Relaxed structures: amorphous In75Zn19Sn6 oxide

A learned potential made each cell by melting and quenching, and DFT then relaxed it at 0 K.

A cell of the glass, with its volume free (In30O57Sn2Zn8), relaxed in r2SCAN+rVV10:
97
Lattice="10.8069 0 0 0 10.8069 0 0 0 10.8069" pbc="T T T"
O 4.465 7.679 0.015
In 10.367 9.265 0.087
Zn 10.583 1.471 0.289
Zn 0.392 6.277 0.346
O 8.95 0.189 0.383
O 6.401 4.899 0.449
In 2.686 8.814 0.383
O 6.326 2.061 0.513
O 8.995 2.961 0.762
O 1.038 10.674 0.792
O 3.519 4.426 0.995
O 9.286 6.208 1.215
In 5.994 9.62 1.169
O 1.148 2.62 1.372
In 2.702 0.972 1.629
O 7.018 7.837 1.57
O 4.008 10.072 1.561
In 5.299 3.518 1.799
In 8.006 1.375 1.965
O 0.856 5.355 1.986
In 9.822 4.367 2.056
O 10.377 8.733 2.139
O 2.615 7.913 2.298
O 6.541 0.09 2.675
In 2.304 3.909 2.734
Zn 5.967 6.721 2.775
Zn 0.18 10.444 2.76
O 3.898 2.279 2.88
In 8.843 7.667 2.983
O 6.878 2.868 3.168
O 5.082 5.109 3.324
O 9.554 0.822 3.436
O 1.969 10.728 3.432
In 1.265 6.991 3.462
In 3.573 9.208 3.669
O 9.526 3.996 4.022
O 7.645 6.231 4.011
In 5.565 1.414 4.081
O 5.195 7.921 4.113
O 2.278 5.31 4.232
O 1.386 2.661 4.318
O 10.313 7.009 4.401
O 8.136 8.991 4.466
Zn 10.263 2.327 4.572
In 6.664 4.437 4.636
O 4.231 0.039 4.992
In 3.959 6.226 5.133
In 2.355 1.003 5.201
O 2.641 7.94 5.17
In 8.788 10.689 5.373
In 9.522 5.508 5.532
O 6.936 0.797 5.634
In 6.83 7.858 5.593
O 5.38 3.02 5.677
Zn 1.648 3.944 5.752
O 5.826 5.985 6.076
O 9.957 1.41 6.272
O 8.015 4.09 6.368
O 1.448 10.369 6.448
O 3.111 4.902 6.607
Zn 5.395 10.651 6.596
O 0.151 4.624 6.877
O 8.447 6.863 6.858
O 2.277 2.197 6.984
O 5.54 8.83 7.037
In 7.017 2.322 7.061
In 2.338 8.693 7.152
O 8.294 9.765 7.264
In 4.126 3.22 7.463
O 0.691 7.436 7.469
In 7.041 5.496 7.713
In 0.579 0.881 7.777
O 5.184 1.293 7.87
In 9.688 8.291 7.863
In 1.871 5.803 8.11
O 3.48 7.215 8.134
O 6.064 3.775 8.541
In 10.082 3.815 8.575
O 8.239 2.008 8.805
Sn 4.987 8.395 8.918
O 10.404 10.191 8.898
O 3.374 4.444 9.11
O 3.414 9.722 9.128
O 6.214 6.745 9.187
In 8.184 10.619 9.202
O 0.404 2.244 9.363
O 8.458 4.87 9.356
Zn 4.471 0.597 9.525
O 0.722 4.948 9.717
O 8.788 8.266 9.812
O 6.153 9.967 9.874
Sn 7.332 3.314 10.168
In 4.561 5.63 10.349
In 2.115 3.347 10.387
O 1.054 7.857 10.38
O 3.365 1.686 10.579
In 7.753 6.664 10.704

A cell of the glass, with its volume free (In30O58Sn3Zn7), relaxed in r2SCAN+rVV10:
98
Lattice="10.8347 0 0 0 10.8347 0 0 0 10.8347" pbc="T T T"
O 9.017 1.08 0.434
O 5.015 5.829 0.424
O 7.895 6.393 0.449
O 7.415 3.685 0.608
O 5.197 8.529 0.565
In 3.114 6.611 0.757
In 1.349 3.396 0.959
O 3.72 0.437 1.206
In 8.448 9.962 1.229
In 5.408 4.101 1.455
In 9.017 4.724 1.532
Sn 6.262 7.01 1.492
Zn 10.463 7.469 1.551
In 1.34 10.543 1.607
In 7.605 1.885 1.729
O 1.475 7.127 1.906
O 6.663 0.019 2.023
O 3.284 3.972 2.128
O 10.33 9.375 2.102
O 1.315 1.684 2.235
In 4.766 9.742 2.195
O 7.386 8.312 2.478
O 0.125 4.021 2.61
In 3.57 1.954 2.665
O 5.708 2.498 2.764
O 9.542 6.331 2.831
O 6.586 5.513 2.898
O 4.079 7.066 2.859
O 2.527 9.794 3.138
O 8.412 3.298 3.173
O 8.888 0.636 3.342
In 10.332 2.213 3.636
Zn 3.734 5.234 3.696
In 2.181 7.81 3.807
In 0.056 5.339 4.233
In 8.002 7.056 4.156
In 10.078 9.838 4.207
O 5.208 9.873 4.179
In 7.043 0.014 4.273
In 6.617 3.576 4.409
O 3.425 1.515 4.6
O 2.057 5.812 4.647
O 0.351 8.208 4.828
O 0.346 0.642 4.875
O 8.26 9.156 4.877
O 4.645 4.201 5.039
In 2.27 10.768 5.182
O 10.511 3.432 5.398
O 6.53 1.589 5.594
O 9.473 6.107 5.587
O 6.602 7.316 5.698
In 4.918 8.556 5.717
O 2.854 8.895 5.802
O 7.157 4.484 6.139
In 4.093 2.546 6.245
Zn 2.648 5.56 6.509
Zn 10.63 7.503 6.581
Zn 7.689 8.865 6.776
In 0.748 2.472 6.948
In 9.029 4.41 6.872
O 4.097 6.903 6.938
O 2.303 1.085 6.979
O 5.888 9.793 7.141
In 6.058 5.981 7.202
O 8.39 10.74 7.206
O 2.596 3.776 7.257
Sn 6.746 0.952 7.634
O 1.192 6.49 7.567
O 9.195 8.073 7.793
In 2.625 8.172 7.878
O 4.968 1.901 7.989
O 10.586 3.895 8.102
O 0.825 9.314 8.094
O 7.953 2.476 8.421
O 10.692 1.198 8.527
O 5.19 4.695 8.484
O 8.142 5.372 8.6
O 6.547 7.495 8.736
In 9.714 10.14 8.654
In 1.782 0.314 8.905
O 3.613 10.018 9.038
In 3.522 3.754 9.206
In 0.508 5.366 9.311
In 5.524 9.147 9.301
In 6.798 3.849 9.443
Sn 8.421 7.181 9.497
O 6.345 0.211 9.614
Zn 9.57 2.308 9.745
O 2.528 7.55 9.871
O 2.478 2.042 9.999
Zn 0.824 8.403 10.028
In 4.463 1.012 10.101
O 8.6 9.124 10.177
O 10.381 6.955 10.331
O 2.203 4.857 10.471
O 5.037 2.968 10.56
O 0.786 10.227 10.557
O 10.333 3.903 10.798

A cell of the glass, with its volume free (In30O57Sn2Zn8), relaxed in r2SCAN+rVV10:
97
Lattice="10.8877 0 0 0 10.8877 0 0 0 10.8877" pbc="T T T"
O 10.266 3.298 0.136
O 7.402 1.391 0.496
In 9.293 7.919 0.52
O 2.11 3.261 0.586
In 3.644 1.74 0.669
O 4.916 10.819 0.745
In 2.97 5.279 0.885
In 8.223 3.205 0.995
In 6.073 6.32 0.994
In 3.556 9.346 1.325
Zn 8.627 0.165 1.435
O 10.416 0.779 1.449
O 10.37 6.226 1.46
O 2.287 0.406 1.675
O 4.705 7.727 1.807
O 1.677 8.601 1.841
In 0.366 2.679 1.934
O 7.836 7.188 1.866
O 7.095 4.638 2.035
O 7.201 9.976 2.118
O 4.56 5.083 2.263
Sn 0.629 10.239 2.279
O 9.974 8.887 2.438
In 5.776 0.517 2.619
O 4.294 2.141 2.675
O 9.498 3.468 2.675
In 8.885 5.456 2.917
O 2.202 5.975 2.855
In 0.533 7.284 3.081
O 7.079 1.95 3.277
In 5.676 3.655 3.342
In 7.922 8.583 3.535
O 4.209 10.361 3.536
O 1.58 2.671 3.627
In 4.251 6.869 3.601
In 2.824 1.001 3.934
O 1.021 10.728 4.158
In 1.587 4.554 4.292
O 10.668 5.523 4.295
O 6.046 8.255 4.441
O 8.229 6.609 4.551
Zn 7.876 0.924 4.731
O 5.315 5.626 4.899
O 3.266 8.123 4.93
O 8.691 10.045 4.91
O 0.148 8.075 5.102
O 5.451 3.111 5.376
In 4.714 9.576 5.451
O 8.648 2.269 5.783
In 10.603 10.147 5.784
O 6.323 0.078 5.869
O 2.422 5.303 5.973
In 9.717 6.34 6.03
In 6.565 6.924 6.025
O 3.511 0.666 6.104
Zn 7.271 3.469 6.289
In 1.867 7.638 6.298
In 4.444 4.607 6.496
Zn 5.242 1.522 6.577
O 0.322 1.164 6.657
O 8.699 4.674 7.053
O 8.242 7.596 7.119
O 5.567 8.548 7.205
In 7.437 9.743 7.223
In 9.88 2.689 7.344
O 1.563 9.398 7.473
In 2.045 0.53 7.576
O 0.31 6.672 7.558
O 9.524 9.806 7.671
O 6.194 2.698 7.79
O 5.899 5.702 7.779
O 3.025 6.985 8.015
O 3.452 3.791 8.116
In 1.886 5.166 8.145
Zn 9.758 7.89 8.417
O 0.329 3.849 8.559
Zn 7.748 5.347 8.689
O 8.991 1.608 8.931
In 4.895 7.389 8.948
O 6.598 10.799 8.907
Sn 6.965 1.859 9.439
Zn 5.01 4.051 9.355
In 1.833 8.186 9.381
In 10.112 10.761 9.445
O 1.221 0.762 9.494
O 9.066 6.473 9.733
Zn 0.909 2.581 9.928
O 7.38 3.89 9.998
O 10.855 8.714 9.996
O 3.612 8.773 10.142
O 5.015 2.324 10.188
O 1.631 5.986 10.232
O 6.485 7.757 10.265
In 10.57 5.238 10.403
O 4.604 5.654 10.41
In 6.515 9.765 10.747
O 8.659 9.818 10.709

A cell of the glass, with its volume free (In30O58Sn3Zn7), relaxed in r2SCAN+rVV10:
98
Lattice="10.879 0 0 0 10.879 0 0 0 10.879" pbc="T T T"
O 9.019 8.966 0.07
O 5.745 4.118 0.326
O 0.147 5.385 0.436
O 0.848 0.181 0.468
O 3.28 5.249 0.629
In 7.87 10.579 0.736
In 3.358 9.292 0.765
In 0.021 9.186 0.86
In 10.569 1.972 1.039
O 8.771 3.418 1.126
In 1.676 6.528 1.313
Zn 2.926 1.697 1.365
O 1.43 3.093 1.397
O 6.437 1.075 1.564
In 6.476 7.419 1.781
O 1.835 8.544 1.894
O 9.096 0.868 2.015
In 9.59 5.22 1.983
In 4.808 4.228 2.108
O 3.441 0.033 2.155
O 4.712 8.547 2.292
O 7.381 9.193 2.437
Zn 7.681 2.407 2.543
In 5.533 10.472 2.726
O 7.935 6.221 2.845
O 10.516 6.95 2.929
O 3.65 2.789 2.991
O 10.53 9.629 3.004
O 5.291 6.065 3.067
O 0.744 1.336 3.201
O 2.239 5.827 3.254
In 1.652 3.61 3.41
O 6.456 3.666 3.405
O 10.477 3.952 3.399
In 1.771 10.339 3.491
In 8.962 8.268 3.794
Sn 9.869 0.48 3.864
In 3.787 7.269 3.862
O 8.599 2.026 4.388
Sn 6.82 5.409 4.419
O 5.431 0.218 4.641
O 2.345 8.635 4.611
In 0.914 6.955 4.717
In 4.176 2.097 4.928
O 8.448 10.181 4.884
O 2.842 0.446 5.149
In 9.745 3.573 5.274
O 7.646 7.226 5.262
O 2.309 3.167 5.37
O 0.105 0.2 5.53
In 7.182 0.934 5.526
O 4.969 8.07 5.452
O 10.241 8.096 5.711
O 8.077 4.638 5.911
O 5.472 5.175 5.856
O 10.805 5.395 5.853
O 2.561 6.131 5.956
In 3.819 9.743 5.993
Zn 1.416 1.428 6.245
O 5.774 2.341 6.192
Zn 6.671 8.473 6.476
In 9.153 6.464 6.605
In 9.85 9.936 6.835
O 10.853 2.859 6.885
In 1.589 4.464 6.87
In 4.304 6.511 6.988
O 8.496 1.016 7.208
In 6.357 3.915 7.415
O 5.41 10.243 7.418
O 3.248 8.434 7.667
O 8.065 9.232 7.733
O 2.553 1.697 7.804
O 5.921 7.496 8.163
O 0.49 10.177 8.302
O 4.642 4.86 8.381
In 9.53 2.416 8.465
In 7.054 0.27 8.575
O 9.298 6.722 8.607
O 8.034 3.86 8.716
Zn 4.139 2.039 8.775
O 1.445 5.159 8.782
Zn 1.684 8.736 8.779
O 5.974 2.078 8.944
Sn 4.767 9.032 8.97
In 1.571 0.775 9.438
Zn 10.878 6.287 9.543
In 7.847 7.955 9.474
O 3.272 10.222 9.78
O 0.187 2.459 9.851
O 8.388 1.166 10.058
O 6.411 9.725 10.069
In 4.964 5.804 10.192
O 1.007 7.826 10.335
O 3.07 2.217 10.394
In 1.826 3.943 10.4
O 4.159 7.751 10.414
In 7.249 2.962 10.506
O 6.834 6.693 10.805

A cell of the glass, with its volume free (In30O57Sn2Zn8), relaxed in r2SCAN+rVV10:
97
Lattice="10.8371 0 0 0 10.8371 0 0 0 10.8371" pbc="T T T"
O 9.876 9.807 0.05
Zn 1.441 2.481 0.099
O 8.376 4.054 0.098
O 6.114 10.093 0.106
Zn 1.163 5.249 0.344
O 2.541 9.767 0.421
O 2.884 3.84 0.485
In 8.466 5.973 0.843
O 7.789 1.108 0.978
O 5.633 3.897 1.045
O 1.835 6.95 1.124
In 10.703 8.17 1.334
O 4.207 1.1 1.512
In 9.976 0.59 1.603
In 7.552 3.063 1.715
Zn 6.133 0.378 1.767
O 1.159 1.684 1.968
O 0.292 4.603 1.999
O 8.632 7.669 2.047
In 3.859 3.086 2.186
Zn 5.758 5.581 2.166
In 2.44 10.815 2.318
O 0.534 9.866 2.461
O 9.363 2.365 2.745
O 7.701 5.016 2.686
O 5.622 7.336 2.914
In 1.533 5.891 3.095
O 8.799 10.345 3.119
In 7.203 8.741 3.252
Sn 0.349 3.021 3.394
O 0.013 7.292 3.406
O 5.845 10.281 3.379
O 4.833 4.365 3.5
O 6.678 2.139 3.55
O 2.301 3.621 3.652
In 9.132 6.141 3.881
O 3.16 0.557 4.187
In 10.239 9.247 4.289
In 8.464 1.206 4.352
O 10.561 4.561 4.601
O 2.798 6.287 4.596
In 5.181 0.859 4.767
O 10.783 1.474 4.796
In 6.571 4.026 4.786
In 4.726 7.225 4.774
O 8.501 8.025 4.805
In 3.543 4.112 5.336
O 7.995 5.378 5.455
O 1.047 9.375 5.465
In 1.654 0.596 5.728
O 5.29 5.497 5.746
O 6.011 8.711 5.697
O 5.138 2.761 5.811
O 8.688 10.443 5.886
O 8.055 2.555 6.043
In 9.475 4.382 6.427
Zn 2.02 6.686 6.378
O 2.334 2.518 6.538
O 5.803 0.368 6.719
O 3.656 7.696 6.676
Sn 7.792 8.647 6.713
O 0.48 5.792 7.106
In 4.578 9.531 7.132
In 9.391 1.099 7.152
O 3.06 4.993 7.223
O 2.933 10.71 7.206
Zn 0.507 9.049 7.253
O 9.599 8.097 7.384
In 6.27 2.239 7.624
O 10.421 2.89 7.558
In 4.793 6.103 7.686
O 0.186 0.057 7.811
In 1.401 3.942 7.785
O 6.645 7.19 7.933
Zn 3.231 1.592 8.012
O 5.901 4.283 8.447
O 9.032 5.071 8.431
O 7.457 9.588 8.544
O 8.078 1.702 8.75
In 10.357 6.748 8.722
Zn 7.293 5.542 8.968
O 1.125 8.338 9.046
O 4.794 1.936 9.198
O 4.336 9.091 9.222
In 9.577 3.204 9.546
O 2.312 1.163 9.745
O 0.734 4.081 9.741
O 4.034 6.202 9.695
In 6.236 8.305 9.774
In 0.782 10.543 9.777
In 8.035 0.021 10.066
In 4.589 4.074 10.088
In 2.831 7.843 10.251
In 4.157 0.166 10.359
O 10.456 1.527 10.531
O 6.773 6.528 10.646
O 10.243 6.617 10.774

A cell of the glass, with its volume free (In30O57Sn2Zn8), relaxed in r2SCAN+rVV10:
97
Lattice="10.7675 0 0 0 10.7675 0 0 0 10.7675" pbc="T T T"
In 10.638 8.526 0.036
In 3.482 10.392 0.118
O 6.168 5.444 0.164
In 3.364 4.406 0.528
Zn 4.158 7.282 0.785
O 7.532 10.587 0.884
Zn 0.076 5.366 0.968
In 0.998 2.381 1.207
O 5.805 8.199 1.258
O 2.021 0.553 1.477
O 7.334 2.689 1.521
In 7.294 6.675 1.5
O 4.9 0.316 1.596
O 3.068 8.677 1.865
O 3.92 5.718 2.04
O 9.186 5.754 2.023
O 10.599 8.769 2.069
Sn 6.765 0.986 2.361
O 2.658 3.224 2.392
O 1.028 6.099 2.531
Zn 3.539 1.47 2.584
O 10.476 3.179 2.63
In 8.384 3.971 2.786
In 1.403 9.857 2.897
O 6.608 5.236 3.009
In 4.825 9.317 2.973
O 8.583 0.569 3.244
O 7.824 7.852 3.291
In 2.74 6.99 3.392
In 9.954 7.22 3.436
In 4.717 4.389 3.541
O 5.231 2.349 3.551
In 1.132 4.341 3.768
O 6.168 10.604 4.018
O 3.433 10.739 4.031
O 4.628 7.611 4.127
O 0.712 0.387 4.375
In 8.071 9.678 4.481
In 9.866 1.627 4.558
O 2.889 5.155 4.598
In 6.442 6.721 4.591
O 1.682 8.424 4.559
O 8.477 3.18 4.652
O 10.752 5.927 4.996
In 4.785 1.16 5.218
O 9.618 8.496 5.255
O 0.432 3.187 5.372
O 5.336 4.949 5.557
O 7.97 5.765 5.677
In 2.114 10.481 5.806
O 6.797 8.526 5.889
In 9.596 4.461 6.034
O 8.721 0.344 6.137
In 0.526 7.627 6.231
O 3.079 1.655 6.393
In 3.557 5.562 6.542
Zn 6.822 4.495 6.799
Zn 8.084 7.357 6.753
Zn 1.562 2.802 6.854
O 3.521 9.507 7.006
O 5.56 0.979 7.141
O 8.322 3.291 7.311
O 0.772 9.697 7.255
In 5.525 9.337 7.36
In 7.529 1.374 7.525
O 1.931 6.698 7.457
In 9.421 9.7 7.547
O 4.687 7.107 7.563
O 0.194 1.818 7.829
O 9.701 7.61 7.827
O 2.738 4.065 7.861
O 10.368 4.902 8.065
O 5.681 3.9 8.323
O 7.362 6.243 8.275
In 4.095 2.411 8.416
O 7.349 9.837 8.375
In 2.989 8.152 8.575
Zn 1.416 5.302 8.913
In 0.982 0.328 9.049
In 9.741 3.05 9.031
In 5.438 5.924 9.078
Sn 9.114 6.184 9.258
O 2.905 1.022 9.422
O 7.873 1.852 9.52
O 4.788 9.188 9.587
O 9.903 10.066 9.602
O 3.461 6.302 10.007
O 1.826 9.23 10.002
O 0.168 6.573 10.167
O 8.788 4.461 10.306
In 6.726 3.452 10.391
In 6.822 9.172 10.356
O 10.546 1.671 10.523
O 4.609 2.944 10.543
O 8.404 7.674 10.613
Zn 8.929 0.673 10.749
O 1.343 4.148 10.723
